Relaxed structures from a DFT study of Hf on Se's site in free-standing monolayer 1T-HfSe2

They can include metastable forms and reference structures, such as a clean host or a free molecule. Learned potentials proposed many of the starting structures, and made any amorphous part.

A slab (Hf65Se127, charge +2), relaxed in r2SCAN+rVV10:
192
Lattice="30.0381 0 0 -15.019 26.0137 0 0 0 19" pbc="T T F"
Se 2.037 1.112 7.671
Se 0.102 4.463 7.676
Se 26.027 4.503 7.712
Se 15.034 23.541 7.7
Se 5.722 1.119 7.949
Se 24.377 1.102 7.935
Se -1.911 7.673 7.894
Se -11.206 23.775 7.881
Se 11.263 23.815 7.929
Se 3.797 4.362 7.955
Se 22.421 4.389 8.006
Se 1.95 7.649 7.957
Se 24.305 7.672 7.985
Se -3.794 10.888 8.026
Se 0.021 10.885 8.015
Se -9.363 20.534 8.015
Se 13.133 20.475 7.995
Se 16.919 20.463 7.972
Se -7.458 23.842 8.005
Se 7.506 23.845 8.038
Se 9.425 1.11 8.082
Se 13.154 1.107 8.134
Se 16.891 1.107 8.128
Se 20.629 1.108 8.066
Se 28.245 1.135 8.127
Se 7.525 4.354 8.102
Se 18.736 4.358 8.137
Se 5.655 7.592 8.104
Se 20.587 7.617 8.114
Se 3.795 10.859 8.088
Se 22.474 10.864 8.1
Se -5.655 14.099 8.089
Se -1.876 14.114 8.066
Se 1.903 14.107 8.088
Se 5.657 14.088 8.135
Se 20.625 14.073 8.13
Se -7.512 17.316 8.085
Se -3.75 17.344 8.082
Se 3.776 17.343 8.109
Se 7.525 17.326 8.125
Se 11.263 17.298 8.129
Se 15.013 17.27 8.104
Se 18.77 17.28 8.091
Se 0.015 17.353 8.09
Se -5.61 20.582 8.059
Se -1.86 20.601 8.088
Se 1.892 20.602 8.096
Se 5.644 20.588 8.089
Se 9.395 20.563 8.06
Se -3.726 23.86 8.082
Se 0.013 23.864 8.108
Se 3.755 23.86 8.09
Se 11.265 4.352 8.167
Se 15.004 4.353 8.178
Se 9.391 7.59 8.182
Se 13.128 7.59 8.21
Se 16.863 7.597 8.188
Se 7.523 10.831 8.168
Se 11.26 10.825 8.209
Se 14.997 10.825 8.209
Se 18.735 10.837 8.17
Se 9.394 14.068 8.175
Se 13.133 14.055 8.184
Se 16.877 14.055 8.166
Hf -1.945 3.634 8.95
Hf -14.724 25.763 8.941
Hf 1.862 3.243 9.306
Hf 24.347 3.336 9.422
Hf -3.827 6.63 9.439
Hf 0.018 6.615 9.385
Hf -13.068 22.636 9.424
Hf 13.185 22.67 9.412
Hf 11.145 25.945 9.393
Hf -11.16 25.974 9.374
Hf -1.883 9.815 9.516
Hf -9.338 22.727 9.503
Hf 22.483 0.008 9.571
Hf 5.632 3.246 9.585
Hf 3.75 6.506 9.589
Hf 22.475 6.551 9.613
Hf -5.663 9.813 9.607
Hf 1.889 9.796 9.583
Hf -3.755 13.038 9.619
Hf 0.004 13.037 9.613
Hf -5.622 16.265 9.645
Hf -1.869 16.273 9.638
Hf 15.033 19.44 9.6
Hf -11.23 19.454 9.594
Hf -7.483 19.495 9.61
Hf -3.738 19.511 9.635
Hf 11.268 19.482 9.647
Hf 9.372 22.719 9.566
Hf -5.605 22.751 9.604
Hf -1.864 22.762 9.65
Hf 5.627 22.759 9.62
Hf -7.469 26.004 9.574
Hf 11.278 -0.001 9.663
Hf 15.016 0.003 9.686
Hf 18.755 0.005 9.656
Hf 9.388 3.252 9.688
Hf 13.138 3.253 9.728
Hf 16.885 3.259 9.716
Hf 20.627 3.269 9.656
Hf 7.501 6.499 9.7
Hf 18.743 6.513 9.717
Hf 5.633 9.756 9.691
Hf 20.622 9.775 9.704
Hf -7.518 13.024 9.674
Hf 3.761 13.019 9.668
Hf 7.509 13.003 9.729
Hf 18.763 13.001 9.729
Hf -9.376 16.243 9.669
Hf 9.388 16.245 9.711
Hf 13.134 16.227 9.709
Hf 16.899 16.224 9.695
Hf 1.884 16.27 9.653
Hf 5.634 16.255 9.686
Hf 0.01 19.516 9.65
Hf 3.757 19.512 9.656
Hf 7.505 19.492 9.653
Hf 1.88 22.763 9.656
Hf 11.253 6.5 9.757
Hf 15 6.503 9.763
Hf 9.378 9.747 9.758
Hf 13.128 9.748 9.783
Hf 16.877 9.754 9.762
Hf 11.255 12.991 9.76
Hf 15.008 12.991 9.76
Se -13.178 24.969 10.85
Hf 28.886 1.5 10.858
Se 26.428 2.281 10.914
Se -1.859 5.367 10.861
Se 13.315 24.995 10.908
Se 3.588 2.111 10.958
Se 1.748 5.3 10.963
Se 24.46 5.416 11.046
Se 15.044 21.726 11.033
Se -9.439 24.923 11.048
Se 22.616 2.195 11.094
Se -0.03 8.63 11.059
Se -3.735 8.654 11.087
Se -1.875 11.903 11.146
Se -11.27 21.705 11.073
Se -7.528 21.691 11.136
Se 11.334 21.739 11.087
Se 9.467 24.974 11.094
Se 7.44 2.132 11.169
Se 11.236 2.145 11.25
Se 18.801 2.162 11.232
Se 5.553 5.372 11.177
Se 20.685 5.423 11.218
Se 3.692 8.628 11.174
Se 22.556 8.67 11.199
Se -5.613 11.924 11.197
Se 1.855 11.906 11.182
Se -7.494 15.186 11.226
Se -3.744 15.176 11.197
Se 0 15.171 11.197
Se 3.747 15.179 11.23
Se -9.378 18.445 11.188
Se -5.628 18.437 11.193
Se -1.871 18.431 11.203
Se 1.886 18.435 11.214
Se 5.644 18.448 11.225
Se 9.398 18.453 11.226
Se 13.164 18.455 11.208
Se 16.908 18.452 11.187
Se -3.76 21.681 11.191
Se 0.011 21.682 11.213
Se 3.783 21.694 11.204
Se 7.552 21.715 11.174
Se -5.66 24.918 11.174
Se -1.88 24.92 11.227
Se 1.901 24.929 11.226
Se 5.685 24.946 11.177
Se 15.019 2.153 11.268
Se 9.344 5.391 11.274
Se 13.126 5.401 11.309
Se 16.905 5.41 11.293
Se 7.464 8.647 11.275
Se 11.239 8.656 11.326
Se 15.015 8.663 11.329
Se 18.787 8.668 11.286
Se 5.6 11.91 11.253
Se 9.364 11.919 11.309
Se 13.132 11.925 11.327
Se 16.902 11.927 11.309
Se 20.668 11.929 11.262
Se 7.498 15.183 11.267
Se 11.261 15.189 11.288
Se 15.023 15.19 11.279
Se 18.786 15.189 11.257

A slab (Hf37Se71, charge +1, net moment 1 μB), relaxed in rev-vdW-DF2:
108
Lattice="22.4991 0 0 -11.2495 19.4848 0 0 0 19" pbc="T T F"
Se 1.932 0.949 7.701
Se 20.567 0.949 7.703
Se 4.039 4.485 7.724
Se 18.461 4.484 7.726
Se 5.701 1.092 7.899
Se 16.798 1.092 7.9
Se 9.408 1.113 8.003
Se 13.091 1.113 8.003
Se 7.602 4.382 7.998
Se 14.897 4.381 7.998
Se -1.883 7.597 7.959
Se 1.883 7.598 7.958
Se 5.717 7.649 8.015
Se 16.782 7.649 8.016
Se 0 10.808 8.031
Se -1.886 14.044 8.031
Se 1.886 14.044 8.032
Se -7.496 17.223 7.959
Se 7.496 17.223 7.959
Se -3.741 17.287 7.987
Se 0 17.306 8.005
Se 3.741 17.287 7.987
Se 11.25 17.26 7.964
Se 11.249 4.384 8.06
Se 9.405 7.624 8.102
Se 13.094 7.624 8.102
Se -3.776 10.809 8.057
Se 3.777 10.809 8.057
Se 7.529 10.84 8.111
Se 11.249 10.843 8.14
Se 14.97 10.84 8.11
Se -5.637 14.033 8.055
Se 5.637 14.033 8.056
Se 9.387 14.063 8.096
Se 13.112 14.063 8.095
Se 0 4.234 8.184
Hf 2.26 3.143 8.992
Hf 20.239 3.143 8.995
Hf 11.25 19.472 9.326
Hf -7.412 19.425 9.402
Hf 7.411 19.425 9.403
Hf 5.766 3.265 9.5
Hf 16.733 3.265 9.501
Hf 3.818 6.495 9.468
Hf 18.681 6.495 9.469
Hf 0 6.629 9.497
Hf -3.711 19.462 9.513
Hf 3.71 19.462 9.514
Hf 9.412 3.262 9.627
Hf 13.087 3.262 9.627
Hf 7.539 6.53 9.646
Hf 14.96 6.531 9.646
Hf -1.904 9.76 9.598
Hf 1.904 9.76 9.598
Hf -3.756 12.988 9.633
Hf 0 12.974 9.595
Hf 3.756 12.988 9.633
Hf -9.364 16.234 9.626
Hf -5.609 16.211 9.585
Hf -1.863 16.22 9.58
Hf 1.863 16.22 9.58
Hf 5.61 16.211 9.586
Hf 9.364 16.234 9.626
Hf 0 19.474 9.578
Hf 11.249 6.522 9.704
Hf 5.63 9.733 9.678
Hf 16.869 9.733 9.677
Hf 9.385 9.762 9.717
Hf 13.114 9.762 9.716
Hf 7.503 12.971 9.686
Hf 11.25 13.009 9.703
Hf 14.996 12.971 9.685
Se 3.686 2.163 10.924
Se 18.812 2.163 10.925
Hf 0.002 3.478 10.905
Se -1.924 5.226 10.969
Se 1.925 5.226 10.968
Se -9.414 18.573 11.005
Se 9.414 18.573 11.005
Se 7.478 2.143 11.137
Se 15.02 2.143 11.138
Se 5.599 5.377 11.113
Se 16.9 5.377 11.114
Se -5.641 18.443 11.088
Se -1.889 18.4 11.142
Se 1.888 18.399 11.142
Se 5.64 18.443 11.088
Se 11.249 2.133 11.195
Se 9.365 5.394 11.236
Se 13.134 5.394 11.236
Se -3.732 8.589 11.163
Se 0 8.589 11.179
Se 3.732 8.588 11.162
Se -5.611 11.92 11.238
Se -1.861 11.879 11.191
Se 1.861 11.879 11.191
Se 5.611 11.92 11.239
Se 0 15.148 11.169
Se -7.495 15.221 11.207
Se -3.744 15.163 11.18
Se 3.744 15.163 11.181
Se 7.495 15.221 11.207
Se 11.25 15.226 11.223
Se 7.487 8.642 11.26
Se 15.012 8.642 11.26
Se 11.25 8.668 11.299
Se 9.368 11.937 11.285
Se 13.132 11.937 11.285

A slab (Hf65Se127, charge +1, net moment 1 μB), relaxed in r2SCAN+rVV10:
192
Lattice="30.0381 0 0 -15.019 26.0137 0 0 0 19" pbc="T T F"
Se 1.931 0.933 7.701
Se 28.107 0.934 7.702
Se 4.041 4.482 7.708
Se 25.997 4.482 7.71
Se 5.723 1.073 7.893
Se 24.315 1.073 7.895
Se 9.45 1.092 8.018
Se 20.589 1.092 8.02
Se 7.631 4.375 7.967
Se 22.408 4.375 7.969
Se -1.873 7.615 7.956
Se 1.873 7.616 7.955
Se 5.711 7.657 7.997
Se 24.327 7.657 7.999
Se -11.248 23.757 7.964
Se -7.479 23.803 8.017
Se 7.479 23.803 8.019
Se 11.248 23.757 7.965
Se 15.019 23.82 7.979
Se 13.162 1.095 8.081
Se 16.877 1.095 8.082
Se 0 4.23 8.123
Se 11.313 4.365 8.074
Se 15.019 4.362 8.106
Se 18.725 4.365 8.075
Se 9.44 7.629 8.083
Se 13.16 7.621 8.134
Se 16.879 7.621 8.134
Se 20.598 7.629 8.084
Se -3.769 10.85 8.081
Se 0 10.845 8.068
Se 3.769 10.85 8.08
Se 7.536 10.866 8.121
Se 22.502 10.866 8.122
Se -5.642 14.088 8.138
Se -1.882 14.083 8.12
Se 1.881 14.084 8.12
Se 5.642 14.088 8.138
Se -7.515 17.325 8.141
Se -3.758 17.323 8.131
Se 0 17.324 8.127
Se 3.758 17.323 8.132
Se 7.515 17.325 8.142
Se -9.385 20.554 8.09
Se -5.625 20.562 8.099
Se -1.874 20.572 8.11
Se 1.874 20.572 8.111
Se 5.626 20.563 8.1
Se 9.385 20.554 8.091
Se 13.148 20.581 8.103
Se 16.89 20.581 8.102
Se -3.733 23.829 8.07
Se 0 23.835 8.091
Se 3.733 23.829 8.071
Se 11.284 10.867 8.156
Se 15.019 10.868 8.172
Se 18.755 10.867 8.156
Se 9.401 14.102 8.164
Se 13.148 14.107 8.182
Se 16.891 14.107 8.182
Se 20.638 14.101 8.164
Se 11.273 17.341 8.158
Se 15.019 17.345 8.167
Se 18.765 17.341 8.158
Hf 2.249 3.141 8.955
Hf 27.789 3.141 8.957
Hf 0 0.048 9.358
Hf 5.775 3.27 9.445
Hf 24.263 3.27 9.447
Hf 3.792 6.496 9.428
Hf 26.247 6.496 9.43
Hf -11.178 25.961 9.388
Hf 11.178 25.961 9.39
Hf 0 6.562 9.504
Hf -7.46 25.997 9.511
Hf 7.46 25.997 9.513
Hf 9.449 3.261 9.593
Hf 20.589 3.261 9.594
Hf 7.546 6.53 9.581
Hf 22.493 6.53 9.583
Hf 5.636 9.747 9.641
Hf 24.402 9.747 9.642
Hf -1.889 9.751 9.591
Hf 1.89 9.751 9.591
Hf -9.361 22.739 9.586
Hf -5.611 22.748 9.619
Hf 5.611 22.748 9.62
Hf 9.361 22.739 9.588
Hf -13.14 22.778 9.592
Hf 13.14 22.778 9.593
Hf -3.731 26.004 9.613
Hf 0 26.006 9.644
Hf 3.731 26.004 9.614
Hf 13.159 3.259 9.656
Hf 16.879 3.259 9.657
Hf 11.282 6.522 9.669
Hf 15.019 6.519 9.695
Hf 18.756 6.522 9.669
Hf 9.398 9.773 9.684
Hf 13.146 9.77 9.721
Hf 16.892 9.77 9.721
Hf 20.64 9.773 9.684
Hf -3.759 13.001 9.678
Hf 0 12.995 9.663
Hf 3.76 13.001 9.677
Hf 7.511 13.002 9.706
Hf 11.268 13.02 9.733
Hf 15.019 13.02 9.747
Hf 18.77 13.02 9.734
Hf 22.527 13.002 9.706
Hf -1.877 16.246 9.687
Hf 1.876 16.245 9.687
Hf -9.387 16.258 9.721
Hf -5.633 16.251 9.701
Hf 5.633 16.251 9.701
Hf 9.387 16.258 9.721
Hf 13.143 16.271 9.736
Hf 16.895 16.271 9.736
Hf -11.265 19.513 9.685
Hf -7.502 19.499 9.674
Hf -3.749 19.496 9.673
Hf 0 19.495 9.676
Hf 3.749 19.496 9.674
Hf 7.502 19.499 9.675
Hf 11.265 19.513 9.685
Hf 15.019 19.527 9.691
Hf -1.87 22.748 9.65
Hf 1.87 22.748 9.651
Hf 0.001 3.474 10.847
Se 3.711 2.18 10.865
Se 26.327 2.18 10.867
Se -1.941 5.227 10.911
Se 1.942 5.227 10.91
Se 5.624 5.383 11.039
Se 24.415 5.383 11.041
Se -13.168 25.095 10.983
Se 13.169 25.095 10.984
Se 7.495 2.163 11.08
Se 22.543 2.163 11.082
Se -3.745 8.581 11.112
Se 0 8.588 11.146
Se 3.745 8.581 11.111
Se -5.649 24.944 11.144
Se 5.649 24.944 11.145
Se -9.402 24.98 11.059
Se 9.402 24.98 11.061
Se 11.258 2.159 11.183
Se 15.019 2.159 11.214
Se 18.779 2.159 11.184
Se 9.378 5.407 11.169
Se 13.139 5.412 11.231
Se 16.899 5.412 11.231
Se 20.66 5.407 11.17
Se 7.5 8.638 11.196
Se 22.538 8.638 11.197
Se -5.624 11.896 11.231
Se -1.872 11.864 11.201
Se 1.872 11.864 11.201
Se 5.624 11.896 11.231
Se 0 15.144 11.237
Se -3.749 15.154 11.247
Se 3.749 15.154 11.247
Se -5.63 18.433 11.242
Se -1.877 18.418 11.238
Se 1.877 18.418 11.238
Se 5.63 18.433 11.243
Se -9.387 18.459 11.25
Se -7.515 21.709 11.186
Se -3.76 21.685 11.208
Se 0 21.677 11.219
Se 3.76 21.685 11.208
Se 7.515 21.709 11.187
Se -11.27 21.752 11.174
Se 11.27 21.752 11.175
Se 15.019 21.764 11.18
Se -1.883 24.928 11.197
Se 1.882 24.928 11.198
Se 11.257 8.665 11.251
Se 15.019 8.669 11.272
Se 18.781 8.665 11.251
Se 9.38 11.915 11.269
Se 13.139 11.929 11.293
Se 16.899 11.929 11.293
Se 20.658 11.915 11.27
Se -7.506 15.177 11.267
Se 7.506 15.177 11.267
Se 11.261 15.191 11.29
Se 15.019 15.198 11.299
Se 18.777 15.191 11.29
Se 9.388 18.459 11.25
Se 13.141 18.472 11.263
Se 16.897 18.472 11.263

A slab (Hf37Se71), relaxed in rev-vdW-DF2:
108
Lattice="22.4991 0 0 -11.2495 19.4848 0 0 0 19" pbc="T T F"
Se 1.984 1.018 7.523
Se 20.576 1.121 7.838
Se -0.059 4.351 7.836
Se 3.889 4.373 7.917
Se 11.281 17.179 7.922
Se 5.698 1.101 7.99
Se 18.642 4.391 7.993
Se 1.9 7.579 8.034
Se -7.481 17.246 7.991
Se 7.512 17.297 8.036
Se 9.389 1.101 8.13
Se 13.114 1.101 8.149
Se 16.832 1.116 8.07
Se 7.552 4.354 8.104
Se -1.926 7.597 8.069
Se 5.645 7.583 8.129
Se -3.771 10.825 8.149
Se 0.011 10.82 8.116
Se 3.772 10.817 8.14
Se 13.129 14.016 8.107
Se -5.634 14.05 8.132
Se -1.874 14.063 8.135
Se 1.887 14.065 8.139
Se 5.643 14.057 8.142
Se 9.38 14.052 8.132
Se -3.731 17.308 8.098
Se 0.008 17.322 8.135
Se 3.76 17.312 8.117
Se 11.26 4.347 8.186
Se 14.98 4.356 8.166
Se 9.386 7.58 8.198
Se 13.112 7.585 8.215
Se 16.842 7.581 8.167
Se 7.519 10.814 8.183
Se 11.253 10.815 8.199
Se 14.99 10.808 8.188
Hf 0.108 0.052 9.137
Hf 1.886 3.13 9.131
Hf 20.506 3.314 9.34
Hf 3.713 0.022 9.367
Hf 0.029 6.459 9.531
Hf 7.544 19.477 9.535
Hf 5.619 3.257 9.572
Hf 3.73 6.434 9.627
Hf 13.112 16.241 9.576
Hf 9.417 16.288 9.631
Hf 9.345 3.236 9.74
Hf 13.087 3.244 9.748
Hf 16.825 3.231 9.696
Hf -3.759 6.546 9.695
Hf 7.495 6.49 9.735
Hf -1.858 9.735 9.678
Hf 1.879 9.719 9.685
Hf 5.621 9.717 9.736
Hf -5.641 9.777 9.749
Hf -7.506 13.023 9.742
Hf -3.747 12.995 9.716
Hf 0.008 12.987 9.706
Hf 3.77 12.978 9.72
Hf 7.521 13.008 9.738
Hf 11.251 12.999 9.738
Hf -1.88 16.24 9.703
Hf 1.881 16.232 9.706
Hf 5.646 16.244 9.687
Hf -5.631 16.26 9.659
Hf -3.772 19.478 9.657
Hf -0.003 19.478 9.714
Hf 3.764 19.474 9.678
Hf 11.244 6.498 9.79
Hf 14.999 6.496 9.782
Hf 13.118 9.747 9.791
Hf 9.361 9.751 9.775
Se 1.789 5.156 11.026
Se 9.552 18.604 11.03
Se 3.635 2.164 11.09
Se 18.904 2.18 11.104
Se -1.81 5.271 11.102
Se -9.431 18.503 11.094
Se -5.759 18.481 11.146
Se 7.436 2.15 11.235
Se 5.561 5.349 11.232
Se 0.01 8.565 11.2
Se 3.723 8.575 11.248
Se -7.518 15.218 11.238
Se 11.272 15.241 11.236
Se 5.711 18.441 11.202
Se 11.245 2.148 11.316
Se 15.045 2.142 11.289
Se 9.34 5.395 11.329
Se 13.126 5.393 11.347
Se 16.913 5.39 11.283
Se -3.707 8.631 11.289
Se 7.479 8.641 11.332
Se 15.017 8.667 11.348
Se -5.612 11.919 11.318
Se -1.867 11.889 11.272
Se 1.877 11.873 11.271
Se 5.626 11.906 11.299
Se 9.38 11.934 11.333
Se 13.122 11.946 11.332
Se 0.008 15.15 11.277
Se -3.77 15.183 11.267
Se 3.78 15.169 11.272
Se 7.559 15.219 11.251
Se -1.91 18.406 11.266
Se 1.894 18.404 11.272
Se 11.247 8.661 11.361
Hf 1.168 1.492 11.477

A slab (Hf65Se127), relaxed in r2SCAN+rVV10:
192
Lattice="30.0381 0 0 -15.019 26.0137 0 0 0 19" pbc="T T F"
Se 1.997 1.016 7.524
Se 28.09 1.13 7.863
Se -0.075 4.373 7.864
Se 3.885 4.38 7.932
Se 15.045 23.711 7.929
Se 5.701 1.103 8.027
Se -11.245 23.778 8.025
Se 24.361 1.12 8.13
Se 26.206 4.38 8.074
Se -1.931 7.608 8.129
Se 1.893 7.597 8.069
Se 11.263 23.828 8.068
Se 9.41 1.1 8.202
Se 20.634 1.109 8.246
Se 7.559 4.354 8.163
Se 5.662 7.595 8.17
Se -3.785 10.841 8.243
Se -0.005 10.841 8.18
Se 3.772 10.837 8.195
Se -1.89 14.086 8.235
Se 1.884 14.086 8.219
Se 5.651 14.082 8.244
Se -3.765 17.333 8.249
Se -0.002 17.339 8.232
Se 3.767 17.336 8.231
Se 7.526 17.331 8.243
Se 16.906 20.542 8.158
Se -9.389 20.566 8.199
Se -5.634 20.583 8.225
Se -1.879 20.596 8.237
Se 1.88 20.599 8.233
Se 5.64 20.591 8.22
Se 9.397 20.581 8.194
Se 13.149 20.564 8.167
Se -7.492 23.837 8.157
Se 7.505 23.849 8.181
Se -3.746 23.854 8.227
Se 3.753 23.86 8.238
Se 13.149 1.102 8.273
Se 16.893 1.106 8.287
Se 11.283 4.349 8.285
Se 15.027 4.352 8.329
Se 18.77 4.356 8.321
Se 22.508 4.361 8.256
Se 9.412 7.591 8.275
Se 13.153 7.593 8.345
Se 20.636 7.595 8.338
Se 24.374 7.591 8.255
Se 7.533 10.833 8.263
Se 11.283 10.833 8.327
Se 22.509 10.831 8.318
Se -5.652 14.082 8.283
Se 9.407 14.079 8.289
Se 13.155 14.077 8.325
Se 16.897 14.077 8.342
Se 20.64 14.075 8.325
Se -7.521 17.327 8.269
Se 11.281 17.325 8.261
Se 15.028 17.318 8.271
Se 18.772 17.32 8.281
Se 0.003 23.86 8.252
Se 16.896 7.594 8.365
Se 15.026 10.834 8.365
Se 18.767 10.835 8.363
Hf 0.108 0.08 9.129
Hf 1.862 3.119 9.131
Hf 3.702 0.03 9.368
Hf 28.114 3.279 9.409
Hf 5.597 3.261 9.587
Hf 3.721 6.427 9.624
Hf 0.029 6.462 9.556
Hf 13.191 22.83 9.622
Hf 16.871 22.787 9.583
Hf 11.315 26.01 9.556
Hf 7.48 0.001 9.696
Hf 24.397 3.237 9.739
Hf -3.747 6.519 9.738
Hf -1.858 9.738 9.734
Hf 1.883 9.728 9.712
Hf -9.402 22.787 9.694
Hf 9.413 22.771 9.711
Hf 7.534 26.006 9.735
Hf 11.249 0.003 9.793
Hf 15.016 -0.001 9.831
Hf 9.354 3.243 9.792
Hf 20.644 3.247 9.837
Hf 7.494 6.492 9.763
Hf 5.617 9.717 9.769
Hf 9.376 9.748 9.85
Hf -5.632 9.763 9.835
Hf -3.747 13 9.811
Hf 0.006 12.997 9.766
Hf 3.762 12.99 9.778
Hf 7.507 12.995 9.825
Hf -5.633 16.261 9.826
Hf -1.876 16.256 9.795
Hf 1.883 16.252 9.781
Hf 5.641 16.253 9.799
Hf 9.397 16.267 9.824
Hf 13.142 16.271 9.847
Hf -11.273 19.543 9.787
Hf -7.52 19.522 9.789
Hf -3.759 19.513 9.793
Hf 0.003 19.509 9.787
Hf 3.764 19.508 9.781
Hf 7.527 19.513 9.778
Hf 11.29 19.543 9.766
Hf 15.021 19.529 9.758
Hf -5.644 22.769 9.758
Hf -1.882 22.764 9.795
Hf 1.88 22.762 9.797
Hf 5.644 22.762 9.768
Hf 3.764 26.01 9.814
Hf 13.122 3.248 9.857
Hf 16.886 3.248 9.876
Hf 11.253 6.494 9.867
Hf 15.015 6.501 9.912
Hf 18.775 6.503 9.91
Hf 22.537 6.499 9.858
Hf 13.134 9.753 9.912
Hf 16.892 9.758 9.93
Hf 20.652 9.754 9.908
Hf -7.511 13.018 9.872
Hf 11.261 13.009 9.876
Hf 15.017 13.014 9.911
Hf 18.774 13.012 9.909
Hf -9.393 16.277 9.852
Hf 16.899 16.273 9.863
Se 1.806 5.173 11.019
Se 13.32 25.115 11.017
Se 3.603 2.163 11.077
Se 26.451 2.164 11.134
Se -1.791 5.276 11.133
Se -9.538 25.016 11.143
Se -13.213 25.061 11.075
Se 7.414 2.159 11.246
Se 5.55 5.351 11.228
Se 0.017 8.565 11.218
Se 3.718 8.573 11.249
Se -11.305 21.764 11.243
Se 11.332 21.759 11.248
Se 15.038 21.782 11.225
Se 9.488 24.968 11.218
Se 22.599 2.146 11.33
Se 24.471 5.382 11.327
Se -3.701 8.622 11.329
Se -1.854 11.884 11.326
Se 1.874 11.869 11.303
Se 5.61 11.89 11.344
Se 0.009 15.155 11.335
Se 3.753 15.159 11.339
Se -1.874 18.426 11.347
Se 1.885 18.422 11.337
Se 5.645 18.436 11.339
Se 9.406 18.462 11.343
Se -7.551 21.724 11.302
Se -3.775 21.689 11.337
Se 0.001 21.675 11.348
Se 3.777 21.68 11.337
Se 7.556 21.707 11.304
Se -5.693 24.941 11.304
Se 5.678 24.929 11.328
Hf 1.109 1.525 11.447
Se 15.013 2.15 11.412
Se 18.801 2.148 11.401
Se 11.225 2.153 11.372
Se 9.329 5.398 11.366
Se 13.117 5.401 11.437
Se 20.682 5.395 11.425
Se 7.466 8.632 11.356
Se 11.234 8.658 11.433
Se 22.566 8.658 11.424
Se -5.601 11.91 11.398
Se 9.364 11.916 11.41
Se -7.497 15.189 11.408
Se -3.74 15.171 11.366
Se 7.504 15.178 11.37
Se 11.26 15.199 11.408
Se 15.016 15.208 11.43
Se 18.777 15.206 11.433
Se -5.638 18.447 11.358
Se -9.394 18.467 11.368
Se 13.155 18.484 11.353
Se 16.887 18.487 11.361
Se -1.899 24.924 11.361
Se 1.888 24.919 11.37
Se 16.899 5.401 11.456
Se 15.01 8.665 11.476
Se 18.787 8.664 11.474
Se 13.127 11.932 11.457
Se 16.898 11.935 11.475
Se 20.669 11.931 11.453

A slab (Hf37Se71, charge -1, net moment 1 μB), relaxed in rev-vdW-DF2:
108
Lattice="22.4991 0 0 -11.2495 19.4848 0 0 0 19" pbc="T T F"
Se 1.996 1.013 7.528
Se 20.566 1.113 7.837
Se -0.055 4.366 7.836
Se 3.879 4.367 7.887
Se 11.282 17.19 7.887
Se 5.695 1.085 7.981
Se 18.67 4.376 7.993
Se 1.899 7.58 8.028
Se -7.465 17.259 7.982
Se 7.51 17.299 8.029
Se 9.386 1.093 8.124
Se 13.117 1.093 8.143
Se 16.835 1.114 8.07
Se 7.546 4.346 8.081
Se -1.922 7.597 8.07
Se 5.638 7.582 8.106
Se -3.762 10.827 8.144
Se 0.011 10.821 8.116
Se 3.768 10.819 8.13
Se 13.135 14.025 8.082
Se -5.628 14.058 8.126
Se -1.871 14.065 8.138
Se 1.884 14.068 8.14
Se 5.639 14.061 8.13
Se 9.378 14.06 8.107
Se -3.731 17.309 8.099
Se 0.009 17.321 8.137
Se 3.76 17.314 8.115
Se 11.263 4.339 8.16
Se 14.993 4.35 8.154
Se 9.386 7.577 8.164
Se 13.121 7.581 8.187
Se 16.855 7.575 8.155
Se 7.517 10.816 8.152
Se 11.257 10.817 8.164
Se 14.999 10.81 8.161
Hf 0.115 0.057 9.144
Hf 1.882 3.119 9.144
Hf 3.701 0.03 9.395
Hf 20.542 3.296 9.364
Hf 0.033 6.449 9.529
Hf 7.556 19.481 9.531
Hf 5.592 3.244 9.555
Hf 3.728 6.418 9.611
Hf -9.387 16.269 9.555
Hf 9.43 16.294 9.613
Hf 7.465 0.004 9.658
Hf 9.333 3.235 9.717
Hf 13.088 3.247 9.731
Hf 16.844 3.23 9.69
Hf -3.75 6.531 9.69
Hf 7.488 6.477 9.701
Hf -1.859 9.729 9.682
Hf 1.882 9.713 9.682
Hf 5.624 9.71 9.715
Hf 9.366 9.748 9.74
Hf -5.642 9.775 9.733
Hf -7.509 13.032 9.719
Hf -3.749 12.997 9.713
Hf 0.008 12.987 9.709
Hf 3.774 12.976 9.711
Hf 7.528 13.006 9.715
Hf 11.26 13.01 9.702
Hf -1.889 16.246 9.708
Hf 1.881 16.234 9.708
Hf 5.653 16.247 9.682
Hf -5.645 16.267 9.659
Hf -0.005 19.482 9.712
Hf 3.77 19.478 9.681
Hf 11.24 6.499 9.755
Hf 15.002 6.494 9.758
Hf 13.116 9.749 9.756
Se 1.795 5.16 11.029
Se 9.555 18.599 11.03
Se 3.636 2.182 11.094
Se 18.907 2.177 11.116
Se -1.806 5.272 11.115
Se -9.447 18.495 11.092
Se 7.434 2.159 11.233
Se 5.57 5.353 11.214
Se 0.014 8.565 11.2
Se 3.733 8.57 11.237
Se -7.527 15.216 11.234
Se 7.569 15.216 11.237
Se 11.275 15.234 11.215
Se 5.714 18.439 11.2
Se -5.761 18.482 11.157
Se 15.047 2.149 11.284
Se 11.243 2.156 11.3
Se 9.339 5.399 11.299
Se 13.124 5.398 11.324
Se 16.909 5.393 11.276
Se -3.711 8.628 11.285
Se 7.485 8.639 11.299
Se 11.248 8.661 11.333
Se 15.012 8.668 11.325
Se -5.62 11.918 11.302
Se -1.871 11.89 11.272
Se 1.882 11.872 11.267
Se 5.633 11.903 11.28
Se 9.385 11.932 11.3
Se 13.119 11.946 11.301
Se -3.775 15.183 11.267
Se 0.009 15.15 11.281
Se 3.785 15.167 11.267
Se -1.91 18.411 11.266
Se 1.892 18.409 11.271
Hf 1.162 1.496 11.472
